Relaxed structures: Li2GaPTe

Films of Li2GaPTe with (110) faces were cut to different thicknesses. Each has the bulk's composition, and bare surfaces. Indices refer to the conventional cell of the ordered crystal (P4/mmm). The in-plane lattice was held at the bulk's, and all atoms relaxed.

The (110) surface of Li2GaPTe (P4/mmm), 5.0 Å film, relaxed in PBEsol (Quantum ESPRESSO):
10
Lattice="7.684 0 0 0 5.0446 0 0 0 15.5236" pbc="T T F"
Te 0 2.522 6.229
P 3.842 0 6.521
Ga 3.842 2.522 6.64
Li 1.337 0 6.712
Li 6.347 0 6.712
Li 1.337 2.522 8.812
Li 6.347 2.522 8.812
Ga 3.842 0 8.884
P 3.842 2.522 9.002
Te 0 0 9.295

The (110) surface of Li2GaPTe (P4/mmm), 7.6 Å film, relaxed in PBEsol (Quantum ESPRESSO):
15
Lattice="7.684 0 0 0 5.0446 0 0 0 18.0472" pbc="T T F"
Te 0 2.522 6.283
Li 1.361 0 6.549
Li 6.323 0 6.549
P 3.842 0 6.637
Ga 3.842 2.522 6.639
Te 0 0 9.024
Ga 3.842 0 9.024
Li 1.346 2.522 9.024
P 3.842 2.522 9.024
Li 6.338 2.522 9.024
P 3.842 0 11.41
Ga 3.842 2.522 11.408
Li 1.361 0 11.498
Li 6.323 0 11.498
Te 0 2.522 11.764

The (110) surface of Li2GaPTe (P4/mmm), 10.1 Å film, relaxed in PBEsol (Quantum ESPRESSO):
20
Lattice="7.684 0 0 0 5.0446 0 0 0 20.5708" pbc="T T F"
Te 0 2.522 6.381
Li 1.396 0 6.495
P 3.842 0 6.51
Li 6.288 0 6.495
Ga 3.842 2.522 6.813
Ga 3.842 0 8.868
Li 1.388 2.522 8.859
Li 6.296 2.522 8.859
Te 0 0 9.145
P 3.842 2.522 9.214
P 3.842 0 11.357
Te 0 2.522 11.425
Li 1.388 0 11.712
Li 6.296 0 11.712
Ga 3.842 2.522 11.703
Ga 3.842 0 13.758
Li 1.396 2.522 14.076
P 3.842 2.522 14.061
Li 6.288 2.522 14.076
Te 0 0 14.19
